Relaxed structures: amorphous SiO2/HfO2 with an oxide layer of 75% Ti and 25% Po

Each slab has the added oxide between SiO2 below and HfO2 above. Learned potentials melted, quenched and relaxed it. DFT then relaxed only its middle, for up to 12 steps.

A slab (Hf24O112Po2Si24Ti6), relaxed in r2SCAN:
168
Lattice="10.5 0 0 0 10.5 0 0 0 29" pbc="T T F"
O 6.755 5.609 5.27
O 3.919 6.022 5.26
O 9.316 6.219 5.277
O 10.026 8.776 5.276
O 8.464 3.611 5.444
O 1.366 6.71 5.442
O 8.96 0.891 5.659
Si 8.218 5.173 5.843
Si 10.4 7.28 5.844
Si 5.292 5.45 5.943
O 2.693 2.35 5.957
O 5.055 3.831 6.011
O 0.951 0.298 6.124
Si 9.948 10.167 6.127
Si 2.692 6.386 6.294
Si 8.991 2.382 6.363
Si 4.161 2.634 6.628
O 0.071 2.704 6.636
O 4.995 1.237 6.651
Si 1.38 1.749 6.722
O 3.12 7.67 7.188
O 5.401 6.365 7.31
O 5.299 9.043 7.262
O 2.547 5.173 7.387
O 8.339 5.241 7.462
O 10.437 7.407 7.475
O 9.418 9.768 7.625
O 8.08 2.36 7.717
Si 5.199 0.071 7.777
Si 4.609 7.704 7.845
O 3.86 3.095 8.151
O 1.715 1.569 8.286
O 6.625 0.3 8.485
Si 9.597 8.398 8.475
Si 3.162 4.442 8.715
O 8.208 7.57 8.744
O 3.906 0.121 8.756
Si 8.342 5.941 8.903
Si 7.719 1.406 9.005
Si 2.574 0.856 9.46
O 4.254 5.229 9.537
O 9.933 5.666 9.512
O 4.438 7.71 9.485
O 9.129 0.84 9.605
O 1.783 4.225 9.588
O 10.035 8.811 9.95
O 1.349 10.448 10.027
O 7.356 5.605 10.093
O 2.052 6.698 10.089
O 6.977 2.228 10.224
Si 0.9 5.473 10.206
Si 3.662 6.537 10.324
Si 10.251 10.383 10.317
O 2.959 1.803 10.736
O 6.635 7.946 11.308
Si 7.344 6.471 11.505
O 5.534 0.459 11.627
Si 6.175 1.969 11.616
O 0.768 5.267 11.808
O 3.962 5.94 11.85
O 9.94 0.104 11.87
O 5.073 3.204 11.923
O 8.752 6.791 12.233
O 4.025 8.741 12.221
O 6.476 5.394 12.319
Ti 5.773 9.18 12.297
Si 4.988 4.756 12.5
Po 2.676 1.998 12.83
O 1.956 10.191 12.8
O 7.112 1.949 12.949
O 1.438 7.562 12.996
O 2.765 4.004 13.138
Si 0.402 0.086 13.176
Ti 1.782 5.678 13.303
O 0.677 1.704 13.491
Ti 2.896 8.682 13.617
Hf 9.934 7.44 13.684
O 6.901 9.871 13.734
O 5.672 7.659 13.825
O 4.936 4.921 14.119
O 10.319 9.428 14.103
Si 6.814 0.963 14.251
O 0.387 5.732 14.413
O 3.299 6.849 14.532
Si 4.88 6.449 14.662
O 5.38 1.289 14.909
O 3.474 9.762 14.935
O 8.55 7.554 15.065
O 8.079 1.346 15.214
Ti 6.906 8.213 15.202
Po 9.068 3.107 15.377
O 5.895 6.553 15.943
Ti 4.005 0.619 16.166
O 2.837 1.938 16.193
O 0.054 2.241 16.232
O 6.41 9.522 16.23
O 8.055 3.616 17.061
O 5.326 0.907 17.748
Hf 1.469 2.626 17.712
O 2.694 4.379 17.731
O 3.115 10.306 17.651
O 0.201 4.372 17.802
O 7.819 7.762 17.782
O 5.6 4.208 17.93
O 2.599 7.71 17.924
O 0.203 7.77 17.927
O 7.936 0.714 17.965
O 0.63 0.512 18.071
Hf 6.481 6.13 18.052
O 5.359 7.809 18.09
Hf 6.737 2.41 18.208
Hf 6.751 9.489 18.241
Hf 1.49 6.006 18.275
Ti 1.504 9.328 18.419
O 2.921 2.342 19.208
O 8.145 5.758 19.202
Hf 9.472 0.681 19.331
Hf 4.063 4.154 19.301
Hf 9.264 7.671 19.302
Hf 3.999 0.632 19.372
Hf 9.409 4.167 19.36
Hf 3.948 7.717 19.451
O 8.158 2.581 19.594
O 8.244 9.427 19.646
O 0.211 2.488 19.686
O 2.89 5.91 19.712
O 5.408 2.429 19.835
O 0.158 5.955 19.849
O 5.401 5.957 19.801
O 5.411 9.587 19.832
O 0.183 9.382 19.858
O 2.759 9.431 19.858
O 4.273 0.701 21.49
O 9.524 0.707 21.488
O 4.277 4.202 21.491
O 9.527 4.208 21.489
O 4.279 7.707 21.493
O 9.53 7.7 21.491
O 1.548 0.701 21.684
O 6.798 0.703 21.687
O 1.552 4.202 21.686
O 6.802 4.203 21.685
O 1.557 7.701 21.684
O 6.804 7.7 21.686
Hf 0.434 2.452 21.971
Hf 5.684 2.453 21.974
Hf 0.436 5.953 21.975
Hf 5.688 5.952 21.975
Hf 0.437 9.45 21.971
Hf 5.685 9.451 21.975
Hf 3.019 0.7 23.073
Hf 8.269 0.702 23.072
Hf 3.019 4.199 23.074
Hf 8.271 4.202 23.074
Hf 3.023 7.701 23.076
Hf 8.273 7.701 23.075
O 4.311 2.451 23.443
O 9.561 2.454 23.44
O 4.314 5.949 23.444
O 9.565 5.952 23.446
O 4.314 9.453 23.448
O 9.563 9.454 23.439
O 1.87 2.449 23.5
O 7.121 2.454 23.501
O 1.873 5.952 23.504
O 7.124 5.951 23.503
O 1.872 9.45 23.5
O 7.123 9.45 23.501

A slab (Hf24O112Po2Si24Ti6), relaxed in r2SCAN:
168
Lattice="10.5 0 0 0 10.5 0 0 0 29" pbc="T T F"
O 9.346 1.275 5.246
O 10.116 6.56 5.231
O 10.09 9.16 5.162
O 9.196 4.045 5.378
O 2.081 8.043 5.471
Si 0.441 7.893 5.743
O 7.469 5.895 5.912
Si 9.2 10.285 5.938
Si 9.087 5.543 6.023
O 7.614 9.796 6.034
O 4.703 9.292 6.062
O 5.853 1.203 6.228
Si 9.341 2.633 6.167
O 4.55 5.86 6.218
Si 3.198 8.731 6.543
Si 6.062 10.117 6.573
O 5.995 3.833 6.689
Si 6.083 5.442 6.685
O 8.076 2.392 7.146
O 0.166 2.857 7.069
O 2.293 9.936 7.138
Si 6.465 2.39 7.171
O 10.027 10.475 7.343
Si 3.392 6.002 7.42
O 0.282 7.858 7.385
O 1.754 5.787 7.486
O 9.614 5.577 7.599
O 3.493 7.612 7.696
Si 1.002 10.329 8.037
O 6.267 6.156 8.128
O 6.58 8.534 8.057
Si 0.398 6.431 8.195
O 6.15 9.936 8.19
O 3.85 4.76 8.389
O 1.461 1.271 8.619
Si 0.568 2.601 8.611
O 6.029 2.026 8.689
Si 6.333 7.336 9.18
O 1.58 3.713 9.325
O 1.267 9.489 9.41
O 9.738 2.688 9.472
O 3.812 0.234 9.598
Si 3.087 4.205 9.693
Si 4.84 1.541 9.764
O 0.316 6.43 9.813
O 4.983 7.346 9.997
O 3.92 2.864 10.172
O 7.563 7.159 10.202
Si 2.575 9.858 10.338
O 8.312 0.933 10.658
O 3.137 5.532 10.667
Si 9.033 2.343 10.857
O 2.914 8.369 10.917
Si 3.801 7.013 11.033
O 5.644 1.135 11.107
O 7.857 3.383 11.233
O 7.121 9.405 11.293
Si 10.333 6.499 11.397
O 2.062 0.325 11.549
Si 7.94 8.03 11.533
Si 7.057 0.485 11.57
O 9.582 7.948 11.585
O 9.208 5.428 11.875
O 10.106 2.316 12.073
Si 8.003 4.478 12.421
O 1.107 6.202 12.382
O 6.548 5.158 12.55
O 4.42 6.934 12.515
Po 2.966 1.562 12.853
O 7.357 7.594 12.963
O 7.226 0.917 13.109
Ti 5.892 6.556 13.505
O 3.892 0.006 13.629
O 2.997 4.495 13.567
Si 1.581 5.331 13.702
Ti 10.273 2.511 13.867
O 8.328 3.74 13.858
O 0.468 4.199 14.025
O 1.377 1.578 14.055
O 5.117 3.028 14.168
Po 8.953 9.943 14.602
Hf 6.835 2.119 14.754
Si 4.139 4.213 14.774
O 5.459 8.128 14.88
O 9.051 1.559 14.988
O 4.956 5.609 14.988
O 1.758 6.369 14.95
O 7.351 6.155 15.148
Ti 4.698 9.841 15.135
O 5.87 0.631 15.615
Ti 8.263 4.956 16.044
O 3.408 3.696 16.094
O 10.182 9.326 16.135
O 7.199 3.428 16.31
O 10.021 5.461 16.341
Ti 6.023 7.104 16.314
O 3.447 9.477 16.304
Ti 1.039 6.295 16.622
O 7.279 8.231 16.774
O 1.992 5.308 17.825
O 7.748 5.555 17.75
O 4.937 7.584 17.785
O 5.105 2.446 17.993
O 0.966 7.594 18.016
O 8.455 0.035 18.081
Hf 3.323 3.611 18.123
Hf 10.26 9.435 18.062
O 1.58 2.572 18.232
O 5.032 4.994 18.165
O 1.659 10.188 18.232
Hf 3.449 9.157 18.299
O 5.206 10.14 18.312
Hf 6.72 3.691 18.416
O 8.655 2.981 18.63
Hf 6.987 9.119 18.552
O 9.006 8.126 18.989
Hf 1.738 1.217 19.598
Hf 5.07 1.234 19.649
Hf 8.46 1.354 19.649
Hf 1.648 6.301 19.606
Hf 8.415 6.328 19.61
Hf 4.973 6.386 19.57
O 3.219 7.623 19.639
O 6.666 7.568 19.782
O 3.431 2.396 19.889
O 10.308 0.317 19.969
O 6.673 2.403 20.002
O 10.272 5.552 20.04
O 3.23 5.095 20.082
O 6.782 5.084 20.108
O 3.357 10.373 20.077
O 6.892 10.423 20.172
O 1.538 1.127 21.767
O 5.049 1.121 21.771
O 8.549 1.126 21.769
O 1.533 6.374 21.764
O 5.048 6.371 21.766
O 8.537 6.377 21.767
O 5.041 3.845 21.955
O 8.539 3.85 21.959
O 1.538 3.851 21.957
O 1.543 9.101 21.953
O 5.046 9.098 21.959
O 8.544 9.099 21.964
Hf 3.29 4.964 22.245
Hf 6.79 4.968 22.25
Hf 10.287 4.969 22.248
Hf 3.294 10.217 22.25
Hf 6.797 10.217 22.253
Hf 10.294 10.221 22.251
Hf 1.539 2.384 23.349
Hf 1.54 7.634 23.344
Hf 5.043 7.631 23.347
Hf 5.042 2.383 23.35
Hf 8.541 2.383 23.35
Hf 8.543 7.631 23.351
O 3.291 1.092 23.718
O 6.798 1.093 23.722
O 10.294 1.093 23.724
O 3.291 6.341 23.709
O 6.792 6.342 23.723
O 10.288 6.343 23.719
O 3.29 3.533 23.775
O 6.787 3.534 23.779
O 10.289 3.535 23.777
O 3.291 8.781 23.775
O 6.791 8.783 23.781
O 10.297 8.784 23.777

A slab (Hf24O112Po2Si24Ti6), relaxed in r2SCAN:
168
Lattice="10.5 0 0 0 10.5 0 0 0 29" pbc="T T F"
O 8.869 8.301 5.306
O 10.175 5.834 5.427
O 0.759 0.532 5.564
O 0.396 3.266 5.609
O 6.502 7.397 5.553
O 6.655 10.052 5.556
O 6.299 2.237 5.693
O 8.28 4 5.708
O 0.887 8.255 5.868
Si 10.03 7.358 5.994
Si 7.415 8.677 5.951
Si 9.808 4.388 6.102
O 5.803 4.938 6.105
Si 6.811 3.659 6.299
Si 0.844 1.93 6.414
Si 6.358 0.833 6.537
Si 0.954 9.727 6.549
Si 6.037 6.415 6.749
O 2.39 1.992 6.977
O 2.43 9.941 7.217
O 4.859 0.7 7.253
O 7.738 0.859 7.436
O 4.779 7.23 7.39
O 10.222 1.77 7.614
O 9.678 7.114 7.557
O 7.6 8.695 7.593
O 10.159 9.803 7.571
Si 3.263 0.778 7.688
O 9.866 4.404 7.717
O 6.827 3.411 7.896
O 7.197 6.24 7.907
Si 9.21 0.554 8.083
Si 8.287 7.394 8.325
O 2.878 5.903 8.458
O 4.265 3.652 8.715
Si 3.914 7.117 8.733
O 1.569 3.732 9.053
Si 5.82 3.368 9.173
Si 0.014 4.196 9.171
Si 2.973 4.481 9.236
O 3.02 8.357 9.227
O 3.093 1.031 9.277
O 9.157 0.327 9.654
O 5.9 1.922 9.862
O 8.562 7.44 9.897
O 10.455 5.577 9.988
O 4.966 6.873 9.957
O 9.752 3.128 10.124
O 6.233 4.42 10.33
O 0.557 8.042 10.257
Si 9.939 6.959 10.633
Si 2.085 8.398 10.553
O 3.246 4.841 10.812
Si 3.02 0.668 10.851
O 6.969 10.375 10.995
Si 8.543 0.123 11.116
O 2.056 9.905 11.068
Si 5.859 1.018 11.2
O 4.482 0.204 11.31
Ti 5.616 5.831 11.261
Si 9.5 2.948 11.71
O 2.645 7.346 11.659
O 2.539 1.888 11.817
O 8.798 1.513 11.935
O 7.035 6.573 12.002
O 9.196 9.446 11.979
Si 2.948 5.801 12.104
O 9.762 6.695 12.226
O 8.522 4.103 12.286
O 6.048 1.933 12.526
O 0.316 2.97 12.654
O 4.428 5.743 12.818
O 1.691 5.344 12.958
O 0.846 0.456 13.132
Si 1.502 1.923 13.087
Ti 8.232 5.686 13.06
Ti 10.075 9.81 13.549
Ti 0.619 6.58 13.912
O 6.413 10.269 13.865
Si 6.013 1.337 14.055
O 0.431 8.348 14.136
O 6.937 5.251 14.356
O 1.966 2.225 14.602
O 9.641 5.664 14.554
O 4.597 1.554 14.729
O 9.172 0.161 14.837
O 4.837 7.739 14.903
O 7.817 7.713 14.936
Ti 6.378 8.807 14.947
O 7.08 2.161 15.013
O 1.92 6.582 15.239
Hf 5.033 5.742 15.27
Po 9.017 2.143 15.463
O 3.721 4.294 15.462
O 2.898 9.898 15.484
Po 1.785 4.357 16.011
Hf 8.123 5.95 16.023
Hf 3.221 1.202 16.098
Hf 2.992 8.143 16.331
O 6.342 9.553 16.551
O 8.743 4.093 16.746
O 6.314 5.704 16.84
O 4.008 6.471 16.995
O 8.993 1.207 17.185
O 2.244 2.778 17.3
O 4.766 1.111 17.511
O 1.351 8.106 17.534
O 1.397 0.456 17.604
O 1.284 5.273 17.709
O 8.794 6.596 17.751
O 3.963 9.001 17.941
Hf 10.478 9.581 18.082
Ti 5.574 9.656 18.177
O 8.473 9.565 18.436
O 4.765 4.076 18.685
Hf 5.034 6.026 18.705
Hf 8.659 4.424 18.785
O 6.248 8.056 18.903
Hf 1.375 1.883 19.006
O 7.251 2.912 18.96
Hf 8.412 1.271 19.108
Hf 5.07 2.212 19.14
O 9.958 2.912 19.093
Hf 1.269 6.689 19.091
Hf 8.236 7.683 19.309
O 6.481 0.494 19.548
O 10.319 8.207 19.501
O 10.348 0.473 19.625
O 3.209 1.343 19.641
O 7.036 5.704 19.599
O 3.173 6.136 19.631
O 10.107 5.622 19.723
O 1.452 1.807 21.281
O 4.955 1.803 21.28
O 8.46 1.806 21.285
O 1.455 7.058 21.293
O 4.957 7.053 21.29
O 8.463 7.055 21.289
O 1.459 4.531 21.489
O 4.955 4.526 21.479
O 8.46 4.529 21.484
O 1.459 9.778 21.481
O 4.96 9.776 21.475
O 8.463 9.778 21.478
Hf 3.21 0.393 21.761
Hf 6.711 0.393 21.764
Hf 10.211 0.397 21.767
Hf 3.208 5.645 21.776
Hf 6.708 5.644 21.77
Hf 10.209 5.647 21.777
Hf 1.457 3.055 22.871
Hf 4.956 3.055 22.866
Hf 8.458 3.058 22.871
Hf 1.46 8.311 22.876
Hf 4.961 8.309 22.87
Hf 8.462 8.309 22.871
O 3.205 1.762 23.232
O 6.707 1.762 23.237
O 10.207 1.765 23.241
O 3.21 7.016 23.247
O 6.713 7.014 23.241
O 3.209 4.204 23.303
O 6.704 4.204 23.294
O 10.207 4.206 23.303
O 10.209 7.017 23.251
O 3.213 9.459 23.294
O 6.711 9.456 23.292
O 10.211 9.461 23.299

A slab (Hf24O112Po2Si24Ti6), relaxed in r2SCAN:
168
Lattice="10.5 0 0 0 10.5 0 0 0 29" pbc="T T F"
O 4.819 0.511 5.225
O 2.461 5.691 5.388
O 5.513 8.206 5.377
O 7.657 6.452 5.53
O 1.726 8.403 5.492
O 7.354 10.024 5.493
O 10.147 10.12 5.465
O 2.208 0.648 5.553
O 3.628 3.132 5.579
O 5.112 5.533 5.566
O 10.402 6.494 5.759
Si 5.764 9.775 5.82
Si 3.611 1.467 5.902
Si 3.704 4.766 5.991
Si 6.106 6.777 5.969
Si 1.471 6.856 6.026
Si 1.202 9.896 5.971
Si 8.765 9.824 6.309
Si 8.962 6.721 6.501
O 8.879 8.307 6.906
O 5.441 9.821 7.427
O 8.666 0.412 7.499
O 3.866 1.414 7.502
O 8.414 3.063 7.647
O 3.632 4.993 7.612
O 1.766 6.825 7.635
O 6.324 6.992 7.574
O 1.096 9.805 7.576
O 8.94 5.704 7.78
Si 5.03 0.634 8.319
Si 7.987 1.631 8.296
O 6.371 1.542 8.369
Si 3.048 6.274 8.457
Si 8.961 4.293 8.577
O 4.09 7.516 8.655
O 0.04 3.918 8.938
Si 5.653 7.275 9.006
Si 1.035 9.743 9.188
O 7.866 4.363 9.732
O 10.112 10.218 9.743
O 4.593 0.138 9.792
O 8.405 1.547 9.846
O 2.098 0.266 9.902
O 2.664 5.691 9.854
O 5.559 5.918 9.909
O 1.235 8.262 9.86
O 6.394 8.368 9.975
Si 0.307 3.639 10.618
Si 9.583 0.89 10.712
O 0.177 2.063 10.936
Si 3.373 10.438 10.853
Si 8.06 4.228 11.319
O 1.712 4.023 11.362
Si 2.611 5.365 11.398
O 9.669 4.465 11.475
Si 5.571 5.851 11.517
Si 1.577 8.158 11.459
O 2.991 8.989 11.539
Si 6.556 8.519 11.616
O 7.641 2.805 11.926
O 7.031 5.317 11.915
O 4.146 5.142 12.006
O 1.932 6.685 12.047
O 8.112 8.373 12.041
O 9.172 0.24 12.134
O 3.763 0.779 12.199
O 5.576 7.327 12.204
O 5.946 9.866 12.239
O 0.315 8.694 12.317
Si 9.327 9.23 12.764
Si 4.925 0.178 13.232
Ti 7.226 2.5 13.661
O 5.725 1.426 13.856
O 6.726 4.159 14.061
O 1.643 4.991 14.193
O 9.195 9.21 14.36
O 4.353 9.736 14.427
O 8.791 2.276 14.497
Po 4.137 6.56 14.787
Po 2.564 3.403 14.973
O 9.213 5.559 15.062
O 6.04 6.442 15.243
Ti 7.451 5.175 15.382
O 4.025 4.627 15.578
Ti 0.398 5.588 15.748
O 1.114 7.147 16.018
O 2.649 0.643 16.173
Ti 8.816 9.245 16.208
Ti 3.694 9.698 16.219
O 3.764 7.73 16.315
O 7.721 0.326 16.419
O 10.358 0.463 16.405
Hf 8.994 1.891 16.421
O 1.248 3.881 16.38
O 7.711 7.879 16.372
O 7.423 3.742 16.453
O 4.919 9.917 17.531
O 10.009 8.691 17.643
Hf 1.32 0.73 17.822
O 0.057 5.56 17.768
O 10.47 2.49 17.919
O 2.321 9.267 17.9
O 5.4 2.288 18.034
O 5.435 5.661 17.985
O 7.925 5.691 18.034
O 2.481 2.449 18.102
Hf 1.256 7.429 18.131
O 7.936 2.155 18.216
O 2.48 5.665 18.16
Hf 6.748 7.331 18.157
Hf 6.556 0.565 18.398
Hf 6.577 3.98 18.406
O 7.508 9.255 18.432
Ti 1.361 4.025 18.488
O 10.381 0.361 19.37
O 5.098 7.716 19.37
Hf 3.967 2.27 19.535
Hf 9.289 5.705 19.536
Hf 4.007 5.821 19.481
Hf 9.19 9.171 19.538
Hf 3.825 9.342 19.482
Hf 9.352 2.18 19.649
O 10.448 7.421 19.721
O 5.136 0.454 19.843
O 0.01 4.022 19.84
O 5.091 4.03 19.844
O 2.584 0.544 19.877
O 2.621 7.569 19.911
O 2.597 4.002 20
O 7.92 3.983 19.999
O 7.884 7.355 19.963
O 7.923 0.55 20.072
O 3.775 2.247 21.645
O 3.771 5.746 21.644
O 3.777 9.26 21.645
O 9.028 2.247 21.662
O 9.023 5.751 21.662
O 9.032 9.257 21.663
O 1.246 2.247 21.849
O 1.243 5.746 21.845
O 6.497 5.751 21.848
O 6.502 2.249 21.855
O 1.248 9.249 21.85
O 6.503 9.252 21.854
Hf 2.363 0.499 22.131
Hf 7.617 0.5 22.148
Hf 2.359 3.997 22.128
Hf 7.613 4 22.144
Hf 2.358 7.498 22.127
Hf 7.612 7.5 22.145
Hf 5.022 2.249 23.235
Hf 10.28 2.245 23.245
Hf 5.021 5.749 23.233
Hf 10.277 5.745 23.244
Hf 10.282 9.247 23.245
Hf 5.025 9.252 23.233
O 3.732 0.504 23.606
O 8.986 0.499 23.624
O 3.728 4 23.602
O 8.982 3.998 23.618
O 3.729 7.501 23.596
O 8.982 7.5 23.619
O 0.929 0.496 23.666
O 6.172 0.499 23.667
O 0.925 3.996 23.663
O 6.168 4.002 23.663
O 0.925 7.494 23.66
O 6.167 7.5 23.664

A slab (Hf24O112Po2Si24Ti6), relaxed in r2SCAN:
168
Lattice="10.5 0 0 0 10.5 0 0 0 29" pbc="T T F"
O 3.032 5.545 5.229
O 3.666 2.724 5.306
O 1.016 7.548 5.263
O 8.821 7.913 5.53
O 10.329 9.98 5.454
O 4.324 0.111 5.69
O 6.169 8.656 5.654
O 1.853 0.997 5.837
O 6.963 6.157 5.894
Si 2.386 6.914 5.911
O 3.54 8.05 5.891
Si 10.304 8.427 5.932
O 9.912 2.078 5.95
Si 3.625 4.202 5.995
Si 3.38 1.358 6.157
Si 7.364 7.682 6.197
Si 4.714 9.126 6.235
Si 0.332 0.782 6.272
O 7.902 3.769 6.382
O 5.187 4.408 6.363
O 10.488 4.592 6.674
Si 6.7 4.818 6.74
Si 9.413 3.357 6.818
O 2.556 3.998 7.219
O 1.871 6.428 7.394
Si 1.29 4.928 7.63
O 10.494 8.426 7.562
O 3.558 1.579 7.764
O 7.48 7.823 7.797
O 4.841 9.188 7.836
O 0.295 0.471 7.876
O 9.469 2.91 8.378
O 6.757 5.049 8.351
Si 10.331 9.633 8.652
O 4.723 3.605 8.978
Si 4.093 2.118 9.179
O 0.899 4.521 9.162
O 8.803 9.591 9.193
Si 7.68 8.414 9.284
Si 4.968 9.681 9.364
Si 5.571 4.935 9.457
O 4.569 6.18 9.538
O 4.982 0.798 9.595
Si 10.046 3.708 9.657
O 6.374 9.121 9.883
O 0.745 9.467 9.955
O 9.04 4.877 10.058
O 3.781 8.975 10.225
O 8.009 7.221 10.313
O 3.019 2.416 10.353
O 10.128 2.594 10.831
O 6.509 4.96 10.816
Si 7.964 5.718 10.894
Po 3.264 7.165 11.002
Si 1.134 9.693 11.519
O 1.95 0.566 11.661
O 7.039 0.745 11.841
Si 2.934 1.792 11.848
O 1.865 8.352 12.015
O 4.413 1.355 12.291
Po 8.889 1.602 12.251
O 8.517 5.768 12.415
O 4.662 7.145 12.442
O 10.292 9.989 12.447
Si 5.734 0.615 12.829
O 2.39 2.855 12.947
O 0.22 4.233 13.102
O 8.289 3.279 13.165
O 5.272 9.579 13.178
Si 9.166 4.658 13.421
O 2.527 5.562 13.431
Si 1.742 4.145 13.694
Si 4.88 8.123 13.728
O 1.891 10.049 14.023
O 6.217 1.272 14.186
Ti 10.464 9.95 14.362
O 9.631 1.161 14.578
O 6.039 7.571 14.732
O 3.52 8.006 14.712
O 9.271 8.658 14.709
O 9.101 5.265 14.895
O 1.776 4.207 15.361
Hf 2.584 6.189 15.403
Ti 2.615 9.551 15.534
O 4.535 2.962 15.573
O 0.847 7.045 15.591
O 4.621 5.663 15.906
Hf 9.4 7.007 15.856
Hf 5.76 1.287 16.061
Si 5.867 6.733 16.125
O 0.812 10.01 16.117
O 4.19 10.39 16.111
O 7.679 0.203 16.326
Ti 8.881 1.582 16.252
O 7.527 2.807 16.273
O 7.382 6.243 16.53
Ti 4.339 3.889 17.02
O 5.421 7.667 17.402
O 2.513 8.498 17.404
O 9.808 3.019 17.469
O 2.399 5.691 17.516
O 9.43 8.403 17.608
O 5.318 2.394 17.723
Hf 7.885 4.369 17.7
O 9.65 5.656 17.667
O 9.536 0.479 17.799
O 2.743 3.139 17.854
Hf 1.004 4.187 18.009
O 5.905 4.849 17.989
O 6.073 10.437 18.043
Hf 0.824 9.617 18.131
Hf 4.179 9.551 18.199
Ti 7.894 9.734 18.175
O 2.505 0.371 18.266
O 7.78 2.818 19.144
Hf 5.852 6.591 19.227
Hf 2.544 6.826 19.247
Hf 9.412 6.983 19.231
O 7.562 8.142 19.166
Hf 6.011 1.649 19.401
Hf 9.659 1.78 19.379
O 0.776 7.962 19.35
Ti 2.832 1.899 19.459
O 0.936 2.761 19.502
O 4.183 8.064 19.532
O 7.803 5.593 19.611
O 7.888 0.291 19.734
O 0.841 5.425 19.678
O 0.439 0.167 19.82
O 4.339 0.309 19.817
O 4.163 5.589 19.782
O 4.29 2.749 19.942
O 2.494 1.419 21.416
O 6.001 1.421 21.41
O 9.504 1.415 21.419
O 2.49 6.666 21.416
O 6 6.666 21.412
O 9.496 6.665 21.416
O 2.494 4.142 21.604
O 5.997 4.144 21.605
O 9.495 4.138 21.605
O 2.499 9.394 21.607
O 6.003 9.396 21.596
O 9.505 9.391 21.607
Hf 0.751 0.014 21.905
Hf 4.252 0.013 21.894
Hf 7.755 0.014 21.894
Hf 0.744 5.261 21.898
Hf 4.245 5.262 21.898
Hf 7.749 5.262 21.899
Hf 2.497 2.677 22.997
Hf 5.999 2.679 22.994
Hf 9.497 2.677 23
Hf 2.495 7.928 22.996
Hf 5.998 7.931 22.989
Hf 9.498 7.926 22.997
O 0.752 1.388 23.377
O 4.253 1.389 23.361
O 7.749 1.39 23.363
O 0.745 3.829 23.425
O 4.246 3.83 23.424
O 7.746 3.831 23.429
O 0.746 6.637 23.368
O 4.246 6.641 23.362
O 7.749 6.64 23.368
O 0.748 9.079 23.432
O 4.252 9.08 23.419
O 7.746 9.081 23.419
